Relaxed point defects in AgHg2InS4 (Cm)

Each is one defect in a periodic cell, named by the atoms that it adds and removes. Nearby atoms may have rearranged, and its site needn't be the most stable one. Unless it was free, the lattice is the bulk crystal's, which may come from another functional.

In in place of one S atom (Ag6Hg12In7S23, charge -1), relaxed in r2SCAN+rVV10:
48
Lattice="4.3053 -6.1833 6.4203 4.3053 6.1833 6.4203 -10.8167 -6.1833 6.3277" pbc="T T T"
In -1.518 -2.131 2.934
S -1.414 -0.037 4.406
S -1.533 -4.14 4.483
S 2.154 2.054 5.184
S -5.698 -3.834 5.295
S 2.074 -2.095 5.354
Hg 0.707 -4.179 5.794
Hg 0.841 0.032 5.801
Ag -3.409 -4.21 6.248
Ag -2.622 -0.036 6.723
S -3.204 -6.322 7.526
S -2.982 -2.204 7.735
S 4.626 -4.121 7.779
S 4.63 4.089 7.788
S 4.562 -0.01 7.875
S -7.224 -6.191 8.14
S 0.504 -4.189 8.399
S 0.428 -0.026 8.423
Hg -8.321 -4.026 9.049
Hg -8.479 -8.195 9.229
In -4.984 -6.209 9.181
Hg -0.872 -2.17 9.236
Hg -1.317 -6.783 9.327
In 2.793 -4.099 9.335
In -4.851 -2.054 9.313
Hg -0.747 2.157 9.349
In 2.708 -0.024 9.437
S -4.882 -8.189 10.744
S -4.922 -4.16 10.672
S -4.771 0.001 10.774
S 2.719 -2.099 10.907
In -0.074 -5.095 11.236
S -1.598 -2.239 11.623
S 6.425 -0.019 11.703
Hg -2.472 -7.503 11.871
Hg 5.038 -2.091 12.02
Hg -2.394 0.093 11.955
Hg -2.807 -4.767 12.235
Ag 0.71 -2.274 12.608
Ag -6.441 -8.217 12.739
Ag -6.445 -4.166 12.735
Ag -6.426 -0.019 12.729
S 1.394 -4.053 14.285
S -2.731 -8.174 14.555
S 4.945 -2.223 14.602
S -2.814 -4.049 14.803
Hg -4.071 -6.199 15.565
In -0.549 -4.095 15.784

In in place of one S atom (Ag6Hg12In7S23, charge -3), loosely relaxed in r2SCAN+rVV10:
48
Lattice="4.3053 -6.1833 6.4203 4.3053 6.1833 6.4203 -10.8167 -6.1833 6.3277" pbc="T T T"
In -1.734 -2.059 2.705
S -1.488 0.002 4.233
S -5.436 -4.258 5.221
Hg 0.654 -4.041 5.557
Hg 0.658 -0.026 5.554
S 1.953 2.062 6.117
Ag -3.124 -4.112 6.235
S 1.962 -2.082 6.237
Ag -3.082 0.021 6.225
S -3.046 -6.176 7.632
S -2.939 -2.048 7.647
S 4.606 -0.002 7.571
S 4.498 4.196 7.665
S 4.556 -4.201 7.755
In -8.853 -6.264 8.077
S 0.271 -4.298 8.318
S 0.35 0.026 8.38
In -5.307 -6.181 8.924
In 2.571 -4.101 9.123
Hg -0.882 -2.104 9.142
In 2.699 0.003 9.095
Hg -0.885 2.138 9.198
In -4.776 -2.007 9.262
Hg -1.34 -6.196 9.351
Hg -7.757 -4.495 9.908
Hg -7.728 -7.836 10.039
S 2.771 -2.05 10.632
S 2.779 2.074 10.626
S -4.56 -8.289 10.697
S -4.56 -4.08 10.671
S -4.676 0.011 10.723
S 6.203 0.018 11.425
S -1.098 -1.991 11.594
S -1.134 -6.228 11.769
Hg 4.975 -2.126 11.946
Hg -2.447 -4.049 12.114
Hg -2.481 -8.394 12.179
Ag -6.261 -8.412 12.499
Ag -6.279 -4.007 12.455
Ag 1.178 -2.062 12.677
Hg -2.512 -0.071 12.691
S 1.379 -4.123 14.087
S -2.752 -8.258 14.731
S -2.735 -4.021 14.676
S 4.582 -1.9 14.711
Hg -4.053 -6.111 15.263
In -0.478 -4.161 15.678
Ag -2.348 -6.122 18.779

In in place of one S atom (Ag6Hg12In7S23, charge +2, atomic moments summing to 0.7 μB), relaxed in r2SCAN+rVV10:
48
Lattice="4.3053 -6.1833 6.4203 4.3053 6.1833 6.4203 -10.8167 -6.1833 6.3277" pbc="T T T"
In -1.549 -2.105 2.981
S -1.55 -0.009 4.422
S -1.516 -4.168 4.487
S 2.161 -2.006 5.072
S 2.164 2.024 5.081
S -5.267 -4.174 5.257
Hg 0.793 -4.155 5.639
Hg 0.632 0.018 5.739
Ag -3.221 0.021 6.496
Ag -3.03 -4.686 6.625
S -2.905 -2.238 7.595
S 4.549 4.147 7.732
S 4.564 -4.221 7.761
S 4.629 -0.047 7.781
S 0.548 -4.042 8.242
S -6.869 -6.174 8.316
S 0.52 0.014 8.284
In -4.241 -6.164 8.641
Hg -8.427 -8.432 8.863
Hg -8.409 -3.905 8.877
Hg -0.389 -6.176 9.226
In -4.753 -2.11 9.209
Hg -0.971 -1.993 9.185
Hg -0.969 2.038 9.195
In 2.76 -4.094 9.408
In 2.765 -0.008 9.369
S -4.641 -8.129 10.598
S -4.645 -4.218 10.586
S -4.682 0.007 10.644
In -6.812 -6.209 10.922
S 2.78 -2.026 10.912
S -1.113 -6.189 11.562
S 6.502 0.009 11.599
S -0.957 -2.019 11.668
Hg -2.443 -8.328 11.893
Hg -2.439 -4.052 11.86
Hg -2.467 -0.012 11.872
Hg 5.102 -2.02 12.03
Ag -6.349 -0.033 12.548
Ag -6.418 -8.385 12.71
Ag -6.415 -4.098 12.729
Ag 1.266 -1.468 13.051
S 1.403 -3.915 14.022
S -2.667 -8.166 14.532
S -2.657 -4.164 14.517
S 4.854 -2.122 14.651
Hg -4.038 -6.141 15.479
In -0.446 -4.056 15.637

In in place of one Ag atom (Ag5Hg12In7S24, charge +2), relaxed in r2SCAN+rVV10:
48
Lattice="4.3053 -6.1833 6.4203 4.3053 6.1833 6.4203 -10.8167 -6.1833 6.3277" pbc="T T T"
In -1.633 -2.049 2.995
S -1.494 -4.111 4.428
S -1.511 0 4.453
S -5.403 -4.068 5.2
S 2.119 -2.049 5.218
S 2.118 2.062 5.22
Hg 0.749 0.006 5.701
Hg 0.689 -4.011 5.768
Ag -3.209 -0.01 6.346
Ag -3.174 -4.081 6.372
S -3.005 -6.189 7.7
S 4.575 -4.175 7.795
S -3.002 -2.032 7.787
S 4.584 -0.005 7.822
S 4.575 4.169 7.793
S -7.053 -6.181 8.208
S 0.466 -4.135 8.315
S 0.496 0.008 8.292
Hg -8.292 -8.234 9.124
Hg -8.288 -4.128 9.127
Hg -0.992 -6.173 9.173
Hg -0.9 -2.026 9.155
Hg -0.899 2.051 9.155
In -4.818 -6.185 9.319
In -4.868 -2.118 9.323
In 2.672 -4.137 9.414
In 2.715 0.001 9.375
S -4.82 -8.227 10.816
S -4.82 -4.142 10.818
S 2.805 -2.071 10.848
S -4.775 0 10.872
S -1.13 -6.177 11.634
S -1.101 -2.102 11.621
S 6.386 0.004 11.653
Hg -2.531 -8.224 11.961
Hg -2.532 -4.13 11.962
Hg -2.32 0.009 12.039
Hg 4.982 -2.163 12.184
Ag -6.493 -8.237 12.75
Ag -6.492 -4.139 12.752
Ag 1.124 -2.119 12.797
In 8.574 -0.004 12.791
S 1.304 -4.166 14.207
S -2.773 -8.239 14.627
S -2.773 -4.123 14.627
S 4.773 -2.033 14.733
Hg -4.099 -6.181 15.468
In -0.562 -4.068 15.742

In in place of one Hg atom (Ag6Hg11In7S24, charge +1), loosely relaxed in r2SCAN+rVV10:
48
Lattice="4.3053 -6.1833 6.4203 4.3053 6.1833 6.4203 -10.8167 -6.1833 6.3277" pbc="T T T"
In -1.583 -2.049 2.966
S -1.564 -4.127 4.423
S -1.556 -0.005 4.453
S -5.397 -4.133 5.234
S 2.121 -2.073 5.27
S 2.114 2.078 5.266
Hg 0.725 -4.129 5.565
Hg 0.749 0.001 5.64
Ag -10.756 -6.187 6.34
Ag -3.171 -4.153 6.4
S -3.002 -2.056 7.742
S 4.573 -4.128 7.826
S 4.577 -0.007 7.806
S 4.576 4.118 7.819
S -2.894 -6.186 7.855
S -7.03 -6.181 8.259
S 0.445 -4.162 8.311
S 0.477 0.004 8.268
Hg -8.439 -8.229 9.122
In -0.772 -6.184 9.092
Hg -8.435 -4.126 9.118
Hg -0.961 -1.971 9.187
Hg -0.959 1.99 9.191
In -4.853 -2.06 9.327
In -4.826 -6.189 9.39
In 2.717 -4.143 9.39
In 2.705 -0.003 9.353
S -4.778 -8.262 10.826
S -4.79 -4.112 10.825
S 2.732 -2.061 10.845
S -4.784 -0.003 10.817
S -1.167 -6.18 11.483
S -1.1 -2.048 11.65
S 6.438 0.002 11.696
Hg -2.532 -4.071 12.045
Hg 5.024 -2.046 11.969
Hg -2.529 0.004 12.047
Hg -2.52 -8.291 12.055
Ag -6.463 -8.257 12.754
Ag 1.013 -6.183 12.76
Ag -6.478 -4.125 12.759
Ag 1.117 -2.033 12.822
S 1.307 -4.129 14.164
S -2.767 -4.126 14.649
S -2.771 -8.229 14.654
S 4.756 -2.019 14.727
Hg -4.155 -6.167 15.547
In -0.545 -4.133 15.748

In in place of one Hg atom (Ag6Hg11In7S24, charge -1), relaxed in r2SCAN+rVV10:
48
Lattice="4.3053 -6.1833 6.4203 4.3053 6.1833 6.4203 -10.8167 -6.1833 6.3277" pbc="T T T"
In -1.572 -2.072 2.991
S -1.558 -4.121 4.441
S -1.399 -0.002 4.494
S -5.446 -4.126 5.168
S 2.122 -2.021 5.258
S 2.114 2.024 5.256
Hg 0.679 -4.155 5.658
In 0.793 -0.002 5.755
Ag -3.18 0.006 6.317
Ag -10.779 -6.191 6.365
Ag -3.21 -4.128 6.359
S -3.049 -2.05 7.745
S -3.016 -6.181 7.77
S 4.591 -4.112 7.793
S 4.602 0.006 7.809
S 4.593 4.106 7.803
S -7.06 -6.178 8.243
S 0.487 0.007 8.236
S 0.504 -4.12 8.267
Hg -8.452 -8.223 9.104
Hg -0.855 -6.175 9.121
Hg -8.459 -4.132 9.103
Hg -0.903 -2.108 9.094
Hg -0.9 2.127 9.098
In -4.866 -2.065 9.345
In -4.846 -6.187 9.351
In 2.733 -4.121 9.405
In 2.736 -0.003 9.41
S -4.782 -8.245 10.821
S -4.782 -4.122 10.818
S -4.796 -0.002 10.816
S 2.739 -2.07 10.857
S -1.141 -6.181 11.609
S -1.142 -2.05 11.585
S 6.467 -0.002 11.694
Hg -2.497 -8.249 12.044
Hg -2.496 -4.112 12.041
Hg -2.51 0.003 12.006
Hg 4.973 -2.025 12.078
Ag -6.493 -8.225 12.768
Ag -6.497 -4.134 12.755
Ag 1.089 -2.053 12.782
S 1.258 -4.127 14.171
S -2.783 -8.245 14.681
S -2.78 -4.113 14.68
S 4.812 -2.048 14.689
Hg -4.159 -6.175 15.574
In -0.561 -4.123 15.771

Hg in place of one Ag atom (Ag11Hg25In12S48, charge +1), relaxed in r2SCAN+rVV10:
96
Lattice="3.2557 12.3666 -6.374 -3.2557 12.3666 6.374 15.122 0 0.0926" pbc="T T T"
Hg 18.16 12.364 -6.195
S 3.545 10.292 -4.931
S 11.075 12.361 -4.944
S 3.544 14.438 -4.931
S 7.029 12.367 -4.483
S 14.556 10.316 -4.394
S 14.556 14.417 -4.394
Hg 5.798 10.309 -3.561
Hg 5.797 14.428 -3.563
Hg 13.187 8.229 -3.544
Hg 13.156 12.368 -3.534
Hg 13.186 16.506 -3.543
In 9.229 8.239 -3.354
In 9.229 16.491 -3.355
In 16.77 10.3 -3.278
In 9.248 12.365 -3.341
In 16.77 14.432 -3.278
S 1.693 4.134 -1.913
S 9.267 6.181 -1.873
S 1.696 8.243 -1.91
S 9.249 10.301 -1.87
S 1.685 12.366 -1.912
S 9.251 14.429 -1.872
S 1.694 16.489 -1.909
S 9.267 18.549 -1.873
S 1.692 20.598 -1.914
S 12.937 4.134 -1.083
S 5.376 6.184 -1.11
S 12.94 8.246 -1.071
S 5.318 10.305 -1.136
S 12.905 12.367 -1.066
S 5.318 14.427 -1.136
S 12.941 16.487 -1.071
S 5.375 18.549 -1.11
S 12.937 20.598 -1.084
Hg 3.979 4.141 -0.742
Hg 11.551 6.197 -0.681
Hg 3.985 8.221 -0.706
Hg 11.551 10.291 -0.697
Hg 3.968 12.366 -0.691
Hg 11.552 14.443 -0.696
Hg 3.985 16.512 -0.708
Hg 11.551 18.535 -0.68
Hg 3.978 20.592 -0.744
Hg 11.508 2.147 -0.619
Hg 11.507 22.585 -0.62
Ag 0.01 4.13 0.024
Ag -0.011 12.363 0.029
Ag 0.01 20.602 0.023
Ag 7.553 2.059 0.065
Ag 7.589 6.182 0.079
Ag 0.013 8.245 0.051
Ag 7.527 10.323 0.056
Ag 7.529 14.403 0.053
Ag 0.013 16.486 0.058
Ag 7.589 18.541 0.079
Ag 7.553 22.661 0.062
S 7.827 4.114 1.445
S 0.264 6.173 1.413
S 7.815 8.259 1.434
S 0.255 10.316 1.422
S 0.255 14.411 1.422
S 7.814 16.466 1.434
S 0.264 18.56 1.414
S 7.826 20.61 1.446
S 7.835 12.364 1.454
S 3.746 4.141 1.909
S 3.744 8.241 1.921
S 3.763 12.367 1.936
S 3.744 16.493 1.92
S 3.746 20.593 1.908
S 11.3 6.176 1.954
S 11.313 10.274 1.963
S 11.314 14.459 1.964
S 11.301 18.556 1.955
Hg 10.031 12.367 2.724
Hg 2.376 6.2 2.795
Hg 9.918 8.22 2.813
Hg 2.393 10.306 2.761
Hg 2.393 14.431 2.761
Hg 9.917 16.515 2.814
Hg 2.377 18.536 2.795
In 5.972 8.242 3.021
In 5.996 12.365 3.036
In 5.971 16.487 3.022
In 13.518 6.173 3.066
In 13.523 10.297 3.086
In 13.523 14.436 3.087
In 13.518 18.559 3.067
S 6.003 10.298 4.508
S -1.572 12.366 4.487
S 6.003 14.431 4.509
S 2.096 10.283 5.238
S 9.54 12.366 5.207
S 2.097 14.448 5.239
Hg 0.793 12.366 5.601

Ag in place of one Hg atom (Ag13Hg23In12S48, charge -1), relaxed in r2SCAN+rVV10:
96
Lattice="3.2557 12.3666 -6.374 -3.2557 12.3666 6.374 15.122 0 0.0926" pbc="T T T"
Ag 3.288 12.367 -6.325
S 3.529 10.285 -4.986
S 3.529 14.45 -4.987
S 11.098 12.366 -4.89
S 7.009 12.369 -4.458
S 14.552 10.284 -4.432
S 14.552 14.452 -4.432
Hg 13.182 8.239 -3.556
Hg 13.183 16.496 -3.556
Hg 5.584 10.371 -3.503
Hg 13.257 12.367 -3.537
Hg 5.584 14.37 -3.504
In 9.207 8.253 -3.346
In 16.786 10.313 -3.318
In 9.22 12.368 -3.341
In 16.786 14.423 -3.318
In 9.207 16.483 -3.347
S 1.602 12.368 -1.99
S 1.685 4.131 -1.919
S 9.267 6.193 -1.858
S 1.778 8.256 -1.93
S 9.264 10.307 -1.853
S 9.263 14.429 -1.853
S 1.779 16.481 -1.93
S 9.266 18.543 -1.859
S 1.685 20.606 -1.919
S 12.926 4.126 -1.092
S 5.34 6.138 -1.132
S 12.939 8.252 -1.079
S 5.28 10.479 -1.074
S 12.958 12.369 -1.061
S 5.279 14.257 -1.075
S 12.938 16.487 -1.079
S 5.339 18.599 -1.131
S 12.926 20.613 -1.092
Hg 4.193 8.311 -0.788
Hg 4.194 16.425 -0.787
Hg 11.555 2.059 -0.687
Hg 11.564 6.191 -0.676
Hg 11.564 10.321 -0.69
Hg 11.563 14.417 -0.69
Hg 11.564 18.549 -0.677
Hg 11.555 22.681 -0.688
Hg 3.925 4.112 -0.645
Ag 3.651 12.368 -0.615
Hg 3.925 20.626 -0.644
Ag 0 4.164 0.037
Ag 0.064 8.28 -0.037
Ag 7.494 10.309 0.044
Ag 7.493 14.422 0.044
Ag 0.063 16.454 -0.038
Ag 0 20.571 0.038
Ag 7.557 2.043 0.081
Ag 7.541 6.205 0.07
Ag 0.075 12.368 0.065
Ag 7.54 18.528 0.071
Ag 7.556 22.69 0.08
S 7.804 4.13 1.448
S 0.268 6.228 1.397
S 0.3 10.292 1.427
S 0.3 14.443 1.427
S 0.268 18.506 1.396
S 7.804 20.604 1.448
S 7.829 8.264 1.453
S 7.845 12.366 1.455
S 7.829 16.469 1.453
S 3.775 8.247 1.901
S 3.753 12.369 1.935
S 3.776 16.49 1.901
S 3.708 4.1 1.972
S 11.319 6.179 1.965
S 11.332 10.312 1.963
S 11.332 14.425 1.963
S 11.32 18.557 1.964
S 3.707 20.639 1.972
Hg 2.402 6.231 2.765
Hg 9.967 8.252 2.806
Hg 2.45 10.323 2.797
Hg 9.954 12.369 2.829
Hg 2.45 14.415 2.797
Hg 9.967 16.485 2.806
Hg 2.402 18.507 2.763
In 5.975 8.243 3.034
In 5.971 12.368 3.01
In 5.976 16.494 3.035
In 13.547 6.164 3.077
In 13.556 10.306 3.072
In 13.556 14.43 3.072
In 13.547 18.572 3.076
S 6.01 10.308 4.511
S -1.536 12.368 4.458
S 6.01 14.428 4.511
S 2.092 10.281 5.265
S 9.688 12.37 5.305
S 2.093 14.457 5.265
Hg 0.767 12.37 5.661
